Relaxed structures: amorphous SiO2/HfO2 with an oxide layer of 75% Ac and 25% Be

Each slab has the added oxide between SiO2 below and HfO2 above. Learned potentials melted, quenched and relaxed it. DFT then relaxed only its middle, for up to 12 steps.

A slab (Ac6Be2Hf24O107Si24), relaxed in r2SCAN:
163
Lattice="10.5 0 0 0 10.5 0 0 0 29" pbc="T T F"
O 3.771 7.743 5.066
O 9.585 5.311 5.17
O 9.933 0.17 5.344
O 9.465 2.635 5.293
O 1.26 6.575 5.343
O 5.697 9.625 5.347
O 1.648 9.165 5.444
O 7.476 1.032 5.707
O 9.752 8.157 5.723
O 6.062 6.858 5.837
Si 2.315 7.725 5.762
Si 10.224 6.617 5.908
Si 5.131 8.196 5.853
O 4.958 1.707 6.043
Si 9.016 1.282 6.061
Si 9.757 3.975 6.098
Si 0.182 9.459 6.06
Si 6.038 0.501 6.17
O 5.662 4.224 6.412
O 0.708 3.971 6.815
Si 4.71 3.021 6.981
O 3.136 3.356 7.009
Si 5.891 5.716 7.011
O 8.655 4.036 7.286
O 2.402 7.455 7.373
O 4.741 8.423 7.424
O 9.818 6.382 7.479
O 0.458 9.829 7.636
O 6.136 0.165 7.729
O 9.345 1.273 7.681
Si 1.774 3.389 7.88
O 4.539 5.926 7.903
O 7.151 5.95 8
Si 8.667 5.42 8.12
Si 3.788 7.325 8.179
O 1.317 1.88 8.311
Si 0.189 0.711 8.47
O 5.104 2.772 8.526
O 1.751 4.309 9.228
Si 6.584 10.392 9.282
O 8.06 9.678 9.629
O 9.015 5.349 9.663
O 3.556 7.623 9.731
O 10.444 0.162 9.976
O 6.71 1.38 10.002
Si 5.598 2.541 10.022
O 5.525 9.547 10.089
O 10.004 7.906 10.166
Si 9.449 9.436 10.443
O 6.176 3.911 10.684
Si 9.611 6.411 10.717
Si 1.662 4.705 10.802
O 4.26 2.133 10.872
O 2.84 5.686 11.209
Si 3.762 6.986 11.197
O 0.353 5.525 11.289
O 5.276 6.343 11.375
O 1.98 3.376 11.715
O 8.434 6.688 11.765
Si 5.669 4.845 11.908
Si 3.489 2.814 12.122
O 9.309 9.546 12.075
O 3.553 7.999 12.422
Ac 5.887 9.291 12.378
O 4.444 4.052 12.642
O 6.779 5.071 13.055
Si 7.82 6.33 13.22
O 6.754 0.88 13.33
O 3.276 1.818 13.334
Si 9.954 9.481 13.601
O 9.124 2.333 13.8
O 7.137 7.677 13.761
O 0.876 10.231 13.753
O 8.983 5.724 14.139
Si 8.037 1.25 14.25
O 10.274 8.019 14.198
Ac 1.02 1.986 14.509
O 8.798 10.246 14.525
O 4.768 9.544 14.619
Ac 2.684 8.448 14.777
Be 9.874 6.722 14.906
Ac 4.927 1.443 15.186
O 7.345 1.768 15.659
Ac 8.562 4.017 15.972
Ac 6.933 8.831 16.085
O 2.804 1.294 16.15
O 3.589 6.701 16.21
O 10.162 6.245 16.281
O 6.466 6.401 16.342
O 10.176 2.229 16.406
Be 4.972 6.099 16.547
O 5.579 0.028 17.25
O 4.888 5.283 17.933
O 8.431 0.11 17.967
O 1.258 0.153 18.028
O 4.892 2.446 17.989
O 1.463 7.922 18.014
O 8.295 7.892 18.042
O 8.252 2.705 18.126
O 8.414 5.333 18.11
O 1.47 5.406 18.112
O 5.068 7.868 18.129
Hf 2.949 1.401 18.175
O 1.43 2.689 18.218
Hf 10.133 1.401 18.279
Hf 10.238 6.528 18.276
Hf 3.111 6.57 18.345
Hf 6.726 1.275 18.357
Hf 6.701 6.466 18.492
O 3.326 10.306 19.415
Hf 1.384 9.247 19.542
Hf 4.875 3.838 19.569
Hf 8.467 9.225 19.609
Hf 1.453 4.034 19.665
Hf 8.422 3.964 19.69
Hf 4.952 9.131 19.652
O 3.24 5.099 19.835
O 10.173 5.096 19.82
O 6.62 10.313 19.771
O 6.598 5.008 19.874
O 10.137 10.343 19.856
O 3.198 2.543 20.045
O 10.086 2.555 20.031
O 3.171 7.823 20.039
O 10.168 7.827 19.974
O 6.591 2.493 20.07
O 6.706 7.771 20.115
O 1.403 3.678 21.727
O 4.909 3.677 21.721
O 8.408 3.679 21.724
O 1.408 8.929 21.738
O 4.91 8.93 21.738
O 8.412 8.932 21.739
O 1.408 1.151 21.925
O 4.908 1.15 21.924
O 8.408 1.151 21.932
O 1.41 6.403 21.925
O 4.909 6.404 21.921
O 8.409 6.406 21.926
Hf 3.158 2.268 22.208
Hf 6.658 2.266 22.209
Hf 10.157 2.269 22.213
Hf 3.16 7.52 22.218
Hf 6.659 7.521 22.218
Hf 10.159 7.521 22.22
Hf 1.408 4.932 23.312
Hf 4.908 4.93 23.306
Hf 8.406 4.93 23.31
Hf 1.408 10.185 23.32
Hf 4.907 10.185 23.321
Hf 8.408 10.183 23.324
O 3.158 0.835 23.742
O 6.655 0.832 23.745
O 10.159 0.834 23.746
O 3.159 3.639 23.677
O 6.657 3.636 23.678
O 10.155 3.638 23.685
O 3.16 6.079 23.739
O 6.656 6.078 23.739
O 10.158 6.079 23.739
O 3.158 8.891 23.692
O 6.66 8.889 23.694
O 10.161 8.891 23.695

A slab (Ac6Be2Hf24O107Si24), relaxed in r2SCAN:
163
Lattice="10.5 0 0 0 10.5 0 0 0 29" pbc="T T F"
O 0.125 0.099 5.049
O 0.422 7.996 5.106
O 2.744 9.601 5.255
O 8.546 9.056 5.352
O 8.246 1.367 5.473
Si 1.164 9.407 5.514
O 8.871 6.288 5.616
O 7.656 3.997 5.657
Si 9.131 0.048 5.755
Si 9.46 7.758 5.836
O 4.395 0.877 6.205
O 6.388 6.367 6.192
O 4.925 8.612 6.27
Si 7.702 5.45 6.392
Si 3.871 9.848 6.44
Si 7.792 2.586 6.463
O 3.899 6.18 6.913
O 3.931 3.467 7.017
Si 5.206 7.167 6.953
O 6.352 2.299 7.116
O 1.158 9.436 7.126
Si 4.771 2.083 7.248
O 9.299 10.493 7.385
O 9.624 7.905 7.472
O 8.867 2.793 7.674
Si 3.706 4.853 7.848
Si 10.282 9.322 7.932
O 7.91 5.144 7.997
O 3.472 9.816 8.028
O 2.251 5.004 8.547
O 5.641 7.363 8.518
O 4.45 1.598 8.762
Si 8.786 3.986 8.785
O 4.739 4.761 9.084
O 10.129 4.812 9.066
Si 3.527 0.365 9.201
O 2.023 0.833 9.393
O 10.476 9.466 9.524
Si 1.128 4.563 9.609
O 0.963 3.009 10.023
O 8.007 3.455 10.131
Si 5.952 7.684 10.076
O 9.015 1.039 10.209
O 6.447 9.224 10.233
O 6.415 1.35 10.353
O 4.163 10.322 10.581
Si 1.672 1.744 10.667
O 7.23 6.852 10.73
Si 7.85 1.961 10.769
Si 10.043 10.409 10.757
Si 5.725 10.481 10.924
O 1.426 5.306 10.993
O 4.643 7.32 11
Ac 5.5 4.556 11.295
O 0.688 0.785 11.528
O 2.997 2.173 11.451
O 9.857 6.734 11.683
O 9.332 9.507 11.836
Si 8.247 6.675 12.062
Si 0.876 6.284 12.153
O 2.101 7.372 12.278
O 7.74 2.089 12.408
O 5.948 0.07 12.521
Si 3.77 7.241 12.484
O 7.711 5.28 12.652
Si 3.398 2.302 13.043
O 4.856 2.984 13.044
O 4.153 5.742 12.959
O 8.085 7.849 13.213
Si 6.994 0.973 13.381
Si 9.014 9.194 13.392
O 4.265 8.35 13.495
O 2.372 3.43 13.625
O 0.659 5.537 13.588
O 3.209 0.934 13.866
Be 0.987 4.014 13.86
O 8.127 10.453 13.926
O 10.287 9.145 14.341
O 10.46 3.138 14.509
O 6.285 1.459 14.719
Ac 8.486 4.282 14.856
Ac 4.651 9.847 15.248
Ac 4.051 4.469 15.318
Ac 1.152 1.111 15.369
Ac 0.617 7.372 15.792
Be 7.218 1.158 15.963
O 8.918 6.152 16.145
O 2.463 9.584 16.149
O 8.115 2.339 16.246
O 2.847 2.629 16.23
O 2.683 6.101 16.19
O 6.946 10.408 16.751
O 7.01 4.47 17.762
O 4.147 0.741 17.921
O 1.509 0.921 17.886
O 4.268 4.413 17.886
O 6.976 7.796 17.924
O 9.543 8.065 17.869
O 9.546 4.31 18.004
O 1.622 7.815 18.004
O 4.178 7.959 17.968
O 9.219 0.843 18.083
O 1.752 4.375 18.105
Hf 8.201 6.147 18.106
Hf 2.796 2.611 18.245
Hf 8.266 2.768 18.207
Hf 8.09 9.537 18.193
Hf 2.754 9.6 18.227
Hf 2.848 6.127 18.286
O 6.571 2.428 19.267
Hf 5.57 4.381 19.403
Hf 5.311 0.823 19.55
Hf 0.168 0.868 19.53
Hf 5.529 7.836 19.453
O 6.588 9.742 19.533
Hf 0.331 4.374 19.565
Hf 0.227 7.888 19.557
O 6.64 6.078 19.669
O 1.336 9.653 19.709
O 1.348 2.565 19.769
O 1.39 6.152 19.806
O 4.107 2.617 19.918
O 4.149 6.109 19.911
O 9.344 6.186 19.862
O 9.331 2.63 19.994
O 4.051 9.619 19.974
O 9.3 9.574 19.988
O 5.225 0.868 21.62
O 10.477 0.869 21.632
O 5.225 4.375 21.625
O 10.477 4.371 21.633
O 5.225 7.867 21.622
O 10.478 7.866 21.632
O 2.698 0.868 21.818
O 7.95 0.869 21.822
O 2.696 4.371 21.812
O 7.951 4.37 21.822
O 2.695 7.865 21.818
O 7.949 7.869 21.825
Hf 3.814 2.62 22.1
Hf 9.067 2.619 22.113
Hf 3.816 6.119 22.105
Hf 9.067 6.121 22.116
Hf 3.813 9.617 22.102
Hf 9.065 9.619 22.114
Hf 1.233 0.867 23.213
Hf 6.476 0.868 23.206
Hf 1.233 4.368 23.214
Hf 6.479 4.369 23.21
Hf 1.231 7.866 23.216
Hf 6.475 7.868 23.21
O 2.38 2.621 23.629
O 5.183 2.62 23.574
O 7.624 2.619 23.634
O 10.437 2.619 23.587
O 2.379 6.114 23.636
O 5.181 6.127 23.583
O 7.623 6.117 23.638
O 10.435 6.124 23.593
O 2.381 9.615 23.635
O 5.182 9.62 23.575
O 7.624 9.619 23.638
O 10.438 9.62 23.585

A slab (Ac6Be2Hf24O107Si24), relaxed in r2SCAN:
163
Lattice="10.5 0 0 0 10.5 0 0 0 29" pbc="T T F"
O 7.008 1.477 5.109
O 7.602 4.289 5.142
O 7.91 9.407 5.195
O 3.692 1.853 5.31
O 3.615 4.779 5.41
O 8.846 6.849 5.368
O 2.352 7.379 5.485
O 5.194 10.15 5.513
O 0.074 8.82 5.718
O 2.514 9.981 5.811
Si 6.789 10.482 5.754
Si 7.038 2.917 5.879
Si 9.007 8.393 5.92
Si 7.943 5.652 6.015
Si 3.836 0.393 6.063
Si 3.943 3.288 6.064
Si 2.973 6.073 6.232
Si 1.629 8.667 6.206
O 6.534 6.389 6.327
O 5.534 3.272 6.42
O 8.116 2.613 7.045
O 1.665 5.462 6.984
O 4.109 6.675 7.238
O 2.869 3.189 7.294
O 8.678 5.124 7.379
O 6.96 10.434 7.374
O 8.649 8.45 7.519
O 0.127 3.354 7.597
O 3.984 0.674 7.669
Si 5.672 6.67 7.658
Si 1.584 4.051 7.762
O 1.655 8.47 7.832
Si 9.042 3.619 7.893
Si 7.398 9.168 8.295
O 6.181 8.06 8.354
O 5.913 5.393 8.626
Si 3.734 0.536 9.274
O 8.358 3.856 9.367
O 1.803 4.272 9.372
Si 1.686 8.544 9.436
O 5.956 3.032 9.623
Si 6.811 4.412 9.641
O 8.005 9.468 9.724
O 2.978 9.604 9.683
O 5.279 0.418 9.924
O 0.2 8.919 10.015
O 3.01 1.653 10.105
O 2.288 7.229 10.085
Si 6.061 1.715 10.573
Si 9.196 8.864 10.704
O 7.617 1.357 10.816
Ac 4.392 7.36 10.914
Si 1.978 4.518 10.963
O 6.733 5.275 11.003
O 8.659 7.45 11.194
O 0.665 5.418 11.378
O 3.421 5.078 11.471
Be 7.715 6.352 11.845
O 1.616 3.148 11.918
O 9.258 10.026 11.863
O 5.399 2.14 11.98
Si 8.562 0.974 12.071
O 9.691 2.142 12.178
Ac 3.235 1.174 12.514
O 3.835 9.038 12.579
O 8.681 5.409 12.716
Si 10.295 5.638 12.687
O 6.453 6.861 12.893
Si 0.424 2.781 12.995
Ac 5.476 4.266 13.178
O 7.668 0.957 13.408
O 0.192 6.992 13.451
O 10.482 4.222 13.664
O 0.968 1.683 14.058
O 3.812 2.996 14.094
Be 8.765 4.598 14.166
Si 3.864 8.961 14.192
O 7.681 3.456 14.331
Si 6.599 7.382 14.422
O 5.384 8.469 14.638
Si 7.559 1.871 14.771
O 2.784 7.966 14.838
O 7.912 8.26 14.844
O 3.691 10.431 14.867
Hf 9.86 7.653 15.08
O 9.019 5.714 15.294
O 6.197 1.472 15.518
O 6.397 6.209 15.527
O 0.237 9.47 15.471
O 8.848 1.418 15.637
Hf 0.234 0.997 15.975
Ac 3.595 2.267 16.296
O 0.684 7.142 16.534
O 1.048 2.779 16.586
Hf 2.069 8.699 16.567
Ac 6.149 9.755 16.664
Hf 7.87 5.598 16.95
O 1.859 0.156 17.133
O 6.935 3.916 17.269
O 3.97 8.521 17.315
O 8.705 7.5 17.734
O 9.645 4.903 17.794
O 4.783 0.861 17.902
O 9.991 1.234 18.014
O 4.323 4.151 18.055
Hf 0.249 3.28 18.351
Hf 0.232 6.606 18.457
O 1.813 8.095 18.7
O 1.425 5.066 18.881
O 5.982 7.998 18.878
Hf 6.143 4.053 19.017
O 7.166 5.763 19.113
O 7.114 10.262 19.075
O 1.988 2.559 19.198
Hf 4.054 7.931 19.214
Hf 8.687 0.995 19.544
O 7.035 2.302 19.517
Ac 1.601 0.155 19.608
Hf 5.511 0.906 19.645
Hf 3.083 4.234 19.609
Hf 7.838 7.621 19.562
O 4.157 6.052 20.036
O 9.77 2.64 20.103
O 9.6 6.603 20.09
O 4.208 9.779 20.112
O 9.697 9.82 20.113
O 4.577 2.754 20.156
O 2.989 4.449 21.745
O 8.238 4.438 21.746
O 8.238 7.941 21.75
O 2.988 7.957 21.749
O 8.238 0.937 21.751
O 2.989 0.955 21.752
O 0.268 0.948 21.947
O 5.518 0.946 21.945
O 0.268 4.445 21.947
O 5.517 4.446 21.941
O 5.517 7.949 21.943
O 0.266 7.95 21.949
Hf 4.402 2.696 22.23
Hf 9.654 2.695 22.233
Hf 4.406 6.197 22.227
Hf 9.656 6.195 22.232
Hf 4.401 9.698 22.234
Hf 9.652 9.697 22.236
Hf 6.987 0.941 23.336
Hf 1.738 0.951 23.339
Hf 1.743 4.448 23.334
Hf 6.99 4.441 23.331
Hf 6.989 7.941 23.334
Hf 1.74 7.951 23.336
O 3.036 2.704 23.707
O 8.283 2.689 23.704
O 3.039 6.201 23.699
O 8.287 6.185 23.704
O 3.034 9.702 23.709
O 8.283 9.686 23.71
O 0.593 2.7 23.763
O 5.841 2.694 23.758
O 0.598 6.2 23.758
O 5.845 6.194 23.755
O 0.591 9.703 23.765
O 5.84 9.694 23.762

A slab (Ac6Be2Hf24O107Si24), relaxed in r2SCAN:
163
Lattice="10.5 0 0 0 10.5 0 0 0 29" pbc="T T F"
O 9.705 2.914 5.139
O 0.666 5.363 5.057
O 2.442 7.147 5.427
O 4.953 0.424 5.498
O 10.183 0.298 5.566
O 7.594 1.298 5.577
O 0.193 8.203 5.663
O 2.316 9.972 5.664
Si 9.18 1.547 5.916
Si 10.303 4.247 5.873
O 4.221 5.457 5.905
Si 0.956 6.766 5.88
O 5.508 2.968 6.033
O 4.506 8.368 6.126
Si 0.749 9.684 6.129
Si 6.073 1.426 6.18
O 6.653 5.391 6.171
Si 3.874 9.891 6.201
O 9.153 5.271 6.332
Si 3.725 6.947 6.363
Si 5.353 4.503 6.55
O 0.578 3.699 7.194
Si 7.882 5.614 7.176
O 9.308 1.839 7.514
O 0.909 6.389 7.48
O 6.154 0.969 7.746
O 7.91 7.113 7.827
O 0.769 9.697 7.763
O 3.804 10.355 7.765
O 3.369 6.848 7.959
O 5.13 4.514 8.171
Si 10.492 2.656 8.29
O 7.689 4.542 8.397
Si 4.909 0.551 8.714
O 1.204 1.643 8.667
Si 2.011 6.292 8.665
Si 1.018 0.072 9.138
Si 6.31 4.708 9.244
O 4.302 1.913 9.368
O 2.007 4.836 9.381
Si 7.678 7.133 9.459
O 9.838 3.329 9.6
O 6.324 6.243 9.755
O 10.057 0.065 9.915
O 1.714 7.319 9.9
O 7.446 8.639 9.866
O 5.36 10.133 9.98
O 2.167 10.204 10.161
O 6.156 3.597 10.405
O 8.867 6.522 10.408
Si 4.754 2.757 10.668
Si 6.655 9.613 10.862
O 7.687 0.347 11.039
Si 2.2 4.458 10.951
O 3.685 3.894 11.072
Si 10.049 3.242 11.186
Si 9.284 0.345 11.283
Si 2.299 7.312 11.419
O 1.131 3.373 11.478
O 3.876 7.624 11.535
O 5.012 1.821 11.914
O 9.546 1.863 11.852
O 9.129 4.351 11.924
O 2.002 5.757 11.914
Si 8.642 5.938 11.927
Ac 3.586 10.263 12.094
O 6.117 8.971 12.23
O 7.119 5.956 12.337
O 1.501 8.377 12.374
O 9.743 9.809 12.434
Hf 5.278 6.741 13.021
O 9.573 6.657 13.024
Ac 6.918 2.903 13.23
Si 0.541 9.37 13.297
O 5.252 4.792 13.632
O 7.089 0.671 13.732
O 1.486 0.072 13.796
Be 2.393 5.586 14.008
O 3.513 6.677 13.963
Be 4.153 3.853 14.16
O 2.655 4.101 14.264
O 4.345 9.605 14.282
Si 10.209 6.843 14.505
Hf 6.254 9.628 14.519
O 6.243 7.523 14.602
O 0.012 8.478 14.571
O 4.501 2.431 14.673
O 1.127 6.146 14.701
Ac 2.131 2.08 15.523
O 6.825 3.305 15.647
O 9.289 6.267 15.717
Ac 2.889 8.1 15.802
O 6.486 0.105 16.284
Hf 5.558 1.953 16.384
Ac 6.506 5.769 16.421
O 3.722 0.711 16.482
O 4.086 6.102 16.807
O 4.282 3.421 17.475
Hf 10.139 5.549 17.467
O 1.402 6.603 17.549
O 1.024 4.019 17.6
O 8.002 8.043 17.622
O 4.309 8.793 17.724
O 1.454 9.222 17.678
O 8.33 4.696 17.84
Hf 2.879 5.187 18.031
O 1.707 1.44 18.118
Hf 3.086 10.446 18.249
Ac 8.018 10.396 18.246
O 6.673 2.095 18.261
O 9.51 1.81 18.841
O 6.215 6.51 18.992
O 9.906 6.623 19.116
O 4.468 0.933 19.245
Hf 8.124 3.279 19.23
Hf 1.038 8.049 19.223
Hf 0.847 2.722 19.306
Hf 4.764 2.803 19.367
Hf 7.984 7.385 19.433
Hf 4.707 7.796 19.367
O 3.11 6.523 19.46
O 2.839 3.744 19.718
O 6.509 9.023 19.821
O 9.797 9.08 19.776
O 6.339 3.972 19.922
O 9.917 4.084 19.893
O 2.819 9.148 19.895
O 1.112 2.725 21.491
O 4.614 2.722 21.486
O 8.113 2.726 21.485
O 1.12 7.975 21.473
O 4.614 7.974 21.483
O 8.114 7.976 21.476
O 1.118 0.005 21.669
O 4.619 0.001 21.682
O 8.116 0.003 21.677
O 4.617 5.25 21.676
O 1.12 5.25 21.675
O 8.117 5.253 21.674
Hf 2.868 4.135 21.969
Hf 6.367 4.136 21.965
Hf 9.866 4.138 21.97
Hf 2.866 9.387 21.961
Hf 6.368 9.388 21.967
Hf 9.867 9.391 21.955
Hf 1.116 1.47 23.071
Hf 4.618 1.473 23.071
Hf 8.117 1.475 23.069
Hf 1.12 6.727 23.059
Hf 4.619 6.721 23.066
Hf 8.118 6.726 23.061
O 2.867 2.767 23.445
O 6.365 2.767 23.44
O 9.86 2.77 23.447
O 2.862 8.019 23.436
O 6.37 8.016 23.439
O 9.868 8.021 23.426
O 2.863 0.324 23.49
O 6.37 0.325 23.497
O 9.869 0.327 23.487
O 2.869 5.576 23.491
O 6.368 5.575 23.489
O 9.869 5.581 23.489

A slab (Ac6Be2Hf24O107Si24), relaxed in r2SCAN:
163
Lattice="10.5 0 0 0 10.5 0 0 0 30" pbc="T T F"
O 9.567 7.525 5.386
O 6.724 8.22 5.364
O 1.742 6.793 5.842
O 4.538 7.1 5.885
Si 8.147 7.855 6.154
Si 5.357 8.448 6.303
Si 0.199 6.823 6.364
O 7.968 3.675 6.534
O 10.166 5.298 6.614
Si 3.17 6.574 6.614
O 4.016 9.436 6.645
O 6.979 1.038 6.827
O 5.403 3.307 6.814
O 3.407 5.007 6.865
O 8.493 9.266 6.936
O 7.877 6.436 6.998
Si 6.842 2.643 7.162
Si 8.683 5.002 7.22
Si 7.304 10.127 7.647
O 6.141 8.973 7.66
Si 4.506 4.257 7.781
O 0.11 7.643 7.766
O 3.148 7.397 8.018
Si 3.329 9.028 8.093
O 1.824 9.548 8.343
O 5.345 5.358 8.694
O 6.963 2.756 8.772
O 3.683 3.305 8.792
O 8.854 4.557 8.793
Si 0.592 8.653 8.93
O 7.638 0.006 9.174
O 9.391 1.949 9.42
O 4.172 9.455 9.409
O 10.077 9.801 9.413
Si 8.345 3.223 9.571
Si 9.036 0.418 9.854
Si 3.967 2.937 10.339
Si 5.138 5.684 10.289
O 0.862 7.784 10.277
O 8.778 7.327 10.447
O 4.252 7.013 10.524
Si 4.702 8.581 10.673
O 6.337 8.559 10.662
O 5.034 1.859 10.771
O 0.108 5.274 10.812
O 2.528 2.513 10.975
O 4.497 4.376 11.027
O 6.587 5.965 10.971
Si 10.259 6.811 10.96
O 8.183 3.435 11.162
Si 7.33 7.404 11.175
O 8.821 0.362 11.484
O 4.114 9.118 12.058
O 0.498 1.623 12.196
Si 2.104 1.89 12.386
Ac 6.344 2.41 12.601
O 10.141 6.946 12.629
Ac 10.069 4.175 12.736
Si 9.688 0.829 12.77
O 7.593 7.668 12.761
O 2.953 0.713 13.029
Si 4.222 10.135 13.33
O 5.651 0.355 13.368
O 2.035 3.202 13.404
O 8.819 1.911 13.632
Si 8.829 7.061 13.618
O 10.263 10.149 13.686
O 8.484 5.568 14.123
O 4.37 2.805 14.524
Si 2.859 3.449 14.815
O 9.179 8.076 14.81
O 3.989 9.428 14.751
Si 9.653 9.62 15.112
Be 8.364 1.635 15.248
O 2.902 4.988 15.186
O 8.344 0.016 15.433
O 6.806 2.366 15.428
Si 5.259 2.44 15.903
O 2.045 2.626 15.96
O 5.265 6.763 16.07
O 9.356 2.408 16.295
Ac 6.34 9.057 16.345
O 0.256 9.49 16.259
Ac 7.264 5.311 16.508
O 10.23 5.188 16.597
O 4.586 1.23 16.739
Ac 2.696 9.659 16.779
O 4.87 3.715 16.863
Hf 3.7 5.89 16.861
Hf 0.434 3.487 17.031
O 2.374 7.291 17.048
O 7.898 7.467 17.022
Be 8.416 2.273 17.583
Ac 10.29 7.405 17.687
O 2.33 4.173 18.108
Hf 3.525 2.506 18.206
O 7.912 3.624 18.15
O 8.303 0.941 18.272
O 2.173 1.023 18.267
O 4.921 9.321 18.392
O 4.807 5.746 18.6
O 10.445 3.346 18.98
O 1.538 9.158 19.418
O 5.041 2.272 19.491
O 8.632 6.043 19.469
O 1.277 6.253 19.537
O 8.558 8.965 19.535
Hf 8.686 4.079 19.923
Hf 8.493 0.375 20.074
Hf 1.56 4.309 20.121
Hf 1.733 0.588 20.228
O 2.476 2.505 20.2
Hf 5.035 9.201 20.292
Hf 5.006 6.014 20.472
O 7.824 2.342 20.58
O 6.357 7.637 20.683
O 3.752 7.658 20.669
Hf 8.45 7.474 20.779
Hf 1.655 7.692 20.756
O 10.346 0.374 20.885
O 6.574 0.055 20.992
O 6.571 4.554 21.015
Hf 5.944 2.383 21.101
O 10.313 4.567 21.145
O 3.35 4.946 21.075
O 3.416 10.296 21.073
O 10.29 7.911 21.343
O 1.562 1.079 22.711
O 5.074 1.08 22.708
O 8.567 1.086 22.708
O 1.571 6.328 22.703
O 5.066 6.331 22.705
O 8.566 6.334 22.703
O 1.568 3.799 22.899
O 5.067 3.801 22.895
O 8.567 3.806 22.903
O 1.565 9.051 22.9
O 5.066 9.053 22.904
O 8.566 9.056 22.899
Hf 3.317 4.917 23.186
Hf 6.816 4.92 23.185
Hf 10.318 4.918 23.186
Hf 3.316 10.165 23.191
Hf 6.816 10.171 23.193
Hf 10.316 10.171 23.192
Hf 1.566 2.332 24.294
Hf 5.068 2.334 24.29
Hf 8.567 2.333 24.294
Hf 1.565 7.579 24.289
Hf 5.066 7.58 24.292
Hf 8.565 7.584 24.287
O 3.319 1.037 24.66
O 6.821 1.039 24.668
O 10.314 1.038 24.669
O 3.317 3.479 24.716
O 6.814 3.482 24.715
O 10.318 3.481 24.717
O 3.317 6.285 24.661
O 6.815 6.288 24.66
O 10.319 6.287 24.657
O 3.313 8.727 24.719
O 6.816 8.729 24.718
O 10.314 8.729 24.716

A slab (Ac6Be2Hf24O107Si24), relaxed in r2SCAN:
163
Lattice="10.5 0 0 0 10.5 0 0 0 29" pbc="T T F"
O 8.241 4.316 5.037
O 5.349 4.508 5.169
O 0.232 5.026 5.156
O 10.277 2.437 5.558
O 2.716 5.594 5.57
O 0.695 7.567 5.627
Si 9.689 3.949 5.742
O 0.072 10.287 5.805
Si 6.854 4.629 5.851
O 8.18 1.117 5.999
Si 1.188 6.043 5.974
O 2.595 9.152 5.985
Si 3.985 4.705 6.095
O 5.634 1.477 6.218
O 3.477 3.138 6.333
Si 0.996 9.025 6.293
Si 9.772 1.103 6.357
O 6.851 6.189 6.361
O 5.046 8.304 6.798
Si 7.044 1.832 6.913
Si 4.295 1.884 7.031
O 6.988 3.467 7.003
Si 3.743 9.258 7.135
O 3.729 0.395 7.348
O 4.532 5.652 7.345
Si 5.669 6.847 7.301
O 9.613 4.097 7.37
O 0.929 5.877 7.585
O 0.747 9.041 7.904
O 9.845 1.242 8.008
O 7.288 1.22 8.409
O 4.702 2.615 8.415
Si 10.188 5.199 8.408
O 3.22 8.6 8.528
O 8.946 6.193 8.692
O 6.398 7.083 8.726
Si 1.776 8.902 9.168
Si 7.839 7.081 9.444
O 8.367 8.618 9.509
Si 10.111 1.341 9.57
O 0.172 4.652 9.807
O 2.038 10.33 9.843
Si 7.392 1.612 9.976
O 1.018 2.012 10.042
Si 4.691 2.815 10.001
O 8.887 2.279 10.166
O 1.327 7.835 10.285
O 9.94 10.446 10.424
O 6.199 2.527 10.537
O 4.348 4.309 10.51
O 3.683 1.74 10.696
Si 8.573 9.628 10.745
O 7.387 0.233 10.808
Si 2.187 1.072 10.812
O 7.452 6.71 11.003
O 3.445 8.709 11.562
O 2.814 6.157 11.726
Si 2.227 7.704 11.665
Ac 0.186 3.677 11.897
Si 3.753 4.864 11.918
O 8.505 8.767 12.143
Si 7.157 7.786 12.2
O 5.902 8.722 12.322
O 1.813 1.009 12.355
O 2.831 3.771 12.633
Be 4.428 9 12.654
O 4.977 5.224 12.997
O 1.377 7.909 13.008
O 8.485 3.483 13.072
O 0.167 5.308 13.536
O 7.023 6.851 13.57
O 9.242 0.902 13.83
Ac 4.316 1.811 13.864
O 3.937 9.838 13.911
Si 8.325 2.234 14.094
Si 5.553 6.259 14.141
Ac 0.798 10.029 14.147
O 6.819 1.67 14.344
O 4.343 7.287 14.428
Ac 2.188 5.874 14.573
Ac 8.821 5.438 14.849
O 2.32 1.17 15.394
O 3.222 3.611 15.387
O 8.908 2.962 15.5
O 6.069 5.552 15.514
O 9.577 8.238 15.506
Ac 7.662 9.979 15.741
Hf 4.011 9.042 15.765
O 5.093 0.429 15.998
O 1.991 8.274 15.967
Si 2.387 2.546 16.241
O 0.487 5.761 16.292
O 5.782 8.214 16.357
O 10.082 0.723 16.471
Be 9.91 2.303 16.483
O 0.901 3.103 16.684
Hf 0.209 7.752 17.08
Hf 5.707 6.414 17.387
O 3.283 2.25 17.633
O 3.84 6.14 17.753
O 9.073 6.156 17.755
O 3.723 9.706 17.801
Hf 5.002 0.878 17.922
O 9.02 9.266 17.949
Hf 0.057 4.667 17.976
O 9.412 2.646 18.061
O 6.637 10.292 18.158
Hf 10.254 0.388 18.381
O 0.989 9.228 18.396
O 6.693 5.014 18.452
O 6.204 2.322 18.681
O 1.014 6.459 18.661
O 6.607 7.59 18.976
O 1.44 4.106 19.279
Hf 7.922 2.664 19.416
Hf 2.768 5.961 19.433
Hf 2.635 9.643 19.437
O 1.361 1.008 19.458
Hf 7.993 6.113 19.465
Hf 7.693 9.249 19.454
Hf 2.685 2.603 19.553
O 3.934 0.812 19.913
O 8.786 0.763 19.871
O 3.842 4.263 20.031
O 9.036 4.373 19.95
O 3.441 7.831 19.989
O 9.018 7.802 20.076
O 2.576 2.56 21.627
O 7.825 2.554 21.628
O 2.574 6.056 21.627
O 7.824 6.058 21.627
O 2.574 9.554 21.626
O 7.824 9.557 21.628
O 5.103 2.555 21.825
O 10.355 2.555 21.823
O 5.103 6.057 21.823
O 10.353 6.051 21.824
O 5.104 9.556 21.824
O 10.351 9.554 21.824
Hf 3.992 0.805 22.108
Hf 9.24 0.805 22.11
Hf 3.989 4.306 22.11
Hf 9.24 4.303 22.111
Hf 3.989 7.807 22.109
Hf 9.239 7.803 22.11
Hf 1.327 2.555 23.214
Hf 6.577 2.555 23.214
Hf 1.327 6.052 23.214
Hf 6.575 6.056 23.213
Hf 1.326 9.553 23.211
Hf 6.578 9.555 23.215
O 0.182 0.805 23.637
O 2.624 0.807 23.579
O 5.431 0.805 23.639
O 7.874 0.808 23.585
O 0.18 4.303 23.64
O 2.623 4.308 23.586
O 5.43 4.307 23.637
O 7.871 4.306 23.582
O 0.183 7.803 23.634
O 2.624 7.805 23.584
O 5.432 7.808 23.637
O 7.875 7.806 23.586
